Relaxed structures from a DFT study of H at the Σ5 (210)[001] symmetric tilt grain boundary in fcc Rh

They can include metastable forms and reference structures, such as a clean host or a free molecule. Learned potentials proposed many of the starting structures, and made any amorphous part.

A bicrystal and its third vector (HRh150), relaxed in r2SCAN:
151
Lattice="9.5015 -4.2492 0 0 8.4984 0 -0.0002 -0.0001 26.265" pbc="T T T"
Rh 6.65 -1.671 1.144
Rh 0.95 2.579 1.144
Rh 4.75 2.579 1.144
Rh 8.55 2.579 1.144
Rh 2.85 6.828 1.144
Rh 8.551 -3.393 1.788
Rh 2.85 0.856 1.788
Rh 6.651 0.856 1.789
Rh 0.95 5.105 1.788
Rh 4.75 5.105 1.788
Rh 4.75 -0.847 2.696
Rh 8.551 -0.848 2.696
Rh 2.85 3.402 2.696
Rh 6.65 3.403 2.695
Rh 0.949 7.652 2.695
Rh 6.65 -2.569 3.582
Rh 0.95 1.68 3.582
Rh 4.75 1.68 3.581
Rh 8.551 1.68 3.581
Rh 2.85 5.93 3.581
Rh 2.85 -0.002 4.377
Rh 6.65 -0.002 4.377
Rh 0.95 4.247 4.377
Rh 4.75 4.248 4.378
Rh 8.551 4.248 4.377
Rh 4.75 -1.706 5.248
Rh 8.551 -1.707 5.248
Rh 2.85 2.543 5.248
Rh 6.65 2.544 5.247
Rh 0.95 6.793 5.247
Rh 0.95 0.848 6.131
Rh 4.751 0.848 6.131
Rh 8.551 0.849 6.124
Rh 2.849 5.097 6.131
Rh 6.65 5.097 6.132
Rh 2.85 -0.837 6.913
Rh 6.651 -0.838 6.912
Rh 0.949 3.411 6.912
Rh 4.75 3.412 6.913
Rh 8.551 3.413 6.91
Rh 8.551 -2.534 7.797
Rh 2.85 1.715 7.796
Rh 6.651 1.716 7.793
Rh 0.949 5.965 7.793
Rh 4.75 5.964 7.796
Rh 0.95 0.012 8.667
Rh 4.751 0.009 8.666
Rh 8.551 0.015 8.659
Rh 2.849 4.259 8.666
Rh 6.65 4.261 8.667
Rh 6.652 -1.671 9.465
Rh 0.948 2.577 9.465
Rh 4.751 2.577 9.463
Rh 8.551 2.578 9.459
Rh 2.849 6.826 9.463
Rh 2.853 0.853 10.347
Rh 6.649 0.86 10.341
Rh 0.95 5.11 10.341
Rh 4.747 5.102 10.347
Rh 8.55 -3.397 10.353
Rh 8.546 -0.853 11.24
Rh 4.75 -0.851 11.254
Rh 2.851 3.399 11.252
Rh 6.648 3.4 11.257
Rh 0.952 7.649 11.256
Rh 6.64 -2.58 11.906
Rh 0.962 1.667 11.905
Rh 4.751 1.675 11.904
Rh 8.548 1.702 11.905
Rh 2.849 5.927 11.903
H 8.697 -0.577 13.091
Rh 2.856 -0.018 13.092
Rh 6.633 0.005 13.092
Rh 0.968 4.247 13.092
Rh 4.743 4.233 13.092
Rh 8.551 4.244 13.092
Rh 6.64 -2.584 14.278
Rh 0.961 1.663 14.279
Rh 4.751 1.672 14.28
Rh 8.548 1.697 14.279
Rh 2.849 5.924 14.281
Rh 4.75 -0.853 14.93
Rh 8.545 -0.856 14.943
Rh 2.851 3.396 14.932
Rh 6.647 3.397 14.927
Rh 0.952 7.646 14.927
Rh 8.55 -3.4 15.831
Rh 2.853 0.851 15.837
Rh 6.649 0.857 15.843
Rh 0.95 5.107 15.843
Rh 4.746 5.1 15.836
Rh 6.652 -1.675 16.718
Rh 0.948 2.574 16.719
Rh 4.75 2.574 16.72
Rh 8.551 2.574 16.724
Rh 2.848 6.823 16.72
Rh 0.949 0.008 17.517
Rh 4.75 0.006 17.518
Rh 8.551 0.012 17.524
Rh 2.849 4.256 17.518
Rh 6.65 4.258 17.517
Rh 8.55 -2.537 18.387
Rh 2.85 1.712 18.388
Rh 6.651 1.713 18.39
Rh 0.948 5.962 18.391
Rh 4.749 5.961 18.388
Rh 2.85 -0.841 19.271
Rh 6.65 -0.842 19.271
Rh 0.949 3.408 19.271
Rh 4.749 3.409 19.27
Rh 8.55 3.409 19.273
Rh 0.949 0.844 20.052
Rh 4.75 0.845 20.052
Rh 8.55 0.846 20.059
Rh 2.848 5.094 20.053
Rh 6.649 5.094 20.052
Rh 4.749 -1.709 20.935
Rh 8.55 -1.71 20.935
Rh 2.85 2.54 20.935
Rh 6.649 2.541 20.937
Rh 0.949 6.79 20.937
Rh 2.849 -0.005 21.806
Rh 6.65 -0.005 21.806
Rh 0.949 4.244 21.807
Rh 4.749 4.244 21.806
Rh 8.55 4.244 21.807
Rh 6.65 -2.572 22.602
Rh 0.949 1.677 22.602
Rh 4.75 1.677 22.602
Rh 8.55 1.677 22.603
Rh 2.849 5.927 22.603
Rh 4.749 -0.85 23.488
Rh 8.55 -0.851 23.487
Rh 2.85 3.399 23.487
Rh 6.65 3.4 23.488
Rh 0.949 7.649 23.488
Rh 8.55 -3.396 24.395
Rh 2.85 0.853 24.395
Rh 6.65 0.853 24.395
Rh 0.949 5.103 24.395
Rh 4.749 5.103 24.395
Rh 6.65 -1.674 25.04
Rh 0.949 2.575 25.04
Rh 4.75 2.575 25.04
Rh 8.55 2.576 25.04
Rh 2.849 6.825 25.04
Rh 0.949 0.012 26.225
Rh 4.75 0.012 26.225
Rh 8.55 0.011 26.225
Rh 2.849 4.261 26.225
Rh 6.65 4.261 26.224

A bicrystal and its third vector (HRh60), relaxed in r2SCAN:
61
Lattice="5.7009 -4.2492 -0.0038 1.9003 4.2492 0.0042 0.0013 0.0251 26.2855" pbc="T T T"
Rh 2.849 -1.642 1.143
Rh 6.649 -1.643 1.142
Rh 4.749 -3.372 1.782
Rh 2.848 0.878 1.786
Rh 4.749 -0.824 2.692
Rh 2.849 3.426 2.695
Rh 0.949 1.706 3.579
Rh 4.749 1.704 3.579
Rh 2.849 0.024 4.377
Rh 6.65 0.024 4.377
Rh 4.75 -1.68 5.243
Rh 2.848 2.569 5.247
Rh 0.948 0.875 6.129
Rh 4.75 0.876 6.124
Rh 2.85 -0.81 6.907
Rh 6.65 -0.811 6.908
Rh 4.75 -2.507 7.791
Rh 2.85 1.741 7.793
Rh 0.948 0.036 8.664
Rh 4.751 0.042 8.66
Rh 2.852 -1.645 9.458
Rh 6.649 -1.645 9.462
Rh 4.751 -3.367 10.343
Rh 2.85 0.883 10.338
Rh 4.748 -0.829 11.241
Rh 2.851 3.423 11.249
Rh 0.961 1.69 11.909
Rh 4.738 1.717 11.914
H 4.902 -0.559 13.095
Rh 2.835 0.019 13.099
Rh 6.671 0.006 13.099
Rh 0.963 1.685 14.296
Rh 4.739 1.712 14.291
Rh 4.749 -0.832 14.956
Rh 2.851 3.42 14.955
Rh 4.753 -3.369 15.854
Rh 2.851 0.88 15.867
Rh 2.854 -1.649 16.737
Rh 6.65 -1.649 16.735
Rh 0.95 0.032 17.536
Rh 4.753 0.037 17.54
Rh 4.751 -2.511 18.406
Rh 2.851 1.738 18.412
Rh 2.851 -0.815 19.289
Rh 6.652 -0.816 19.289
Rh 0.949 0.87 20.073
Rh 4.751 0.871 20.078
Rh 4.751 -1.684 20.955
Rh 2.85 2.566 20.959
Rh 2.85 0.019 21.824
Rh 6.651 0.019 21.825
Rh 0.95 1.7 22.622
Rh 4.75 1.699 22.622
Rh 4.75 -0.824 23.506
Rh 2.85 3.425 23.51
Rh 4.75 -3.37 24.413
Rh 2.85 0.879 24.417
Rh 2.85 -1.655 25.059
Rh 6.65 -1.655 25.06
Rh 0.951 0.063 26.25
Rh 4.751 0.063 26.25

A bicrystal and its third vector (HRh30), relaxed in r2SCAN:
31
Lattice="3.8006 0 0 -1.9003 4.2492 0.0021 -0.0002 0.0129 26.3246" pbc="T T T"
Rh 0.949 2.59 1.146
Rh 2.849 0.863 1.789
Rh -0.952 3.41 2.695
Rh 0.949 1.689 3.581
Rh 2.849 0.007 4.377
Rh -0.951 2.553 5.246
Rh 0.949 0.861 6.124
Rh 0.949 3.425 6.914
Rh 2.849 1.728 7.793
Rh 0.949 0.025 8.661
Rh 0.95 2.589 9.47
Rh 2.849 0.87 10.338
Rh -0.951 3.401 11.246
Rh 0.949 1.684 11.924
H -0.921 3.711 13.115
Rh 0.949 4.245 13.123
Rh 0.948 1.689 14.319
Rh -0.953 3.407 14.998
Rh 2.848 0.877 15.906
Rh 0.948 2.595 16.774
Rh 0.948 0.032 17.58
Rh 2.848 1.735 18.452
Rh 0.948 3.431 19.33
Rh 0.948 0.866 20.118
Rh -0.952 2.56 20.999
Rh 2.848 0.013 21.866
Rh 0.948 1.694 22.663
Rh -0.952 3.418 23.55
Rh 2.848 0.871 24.456
Rh 0.948 2.591 25.101
Rh 0.948 0.036 26.286
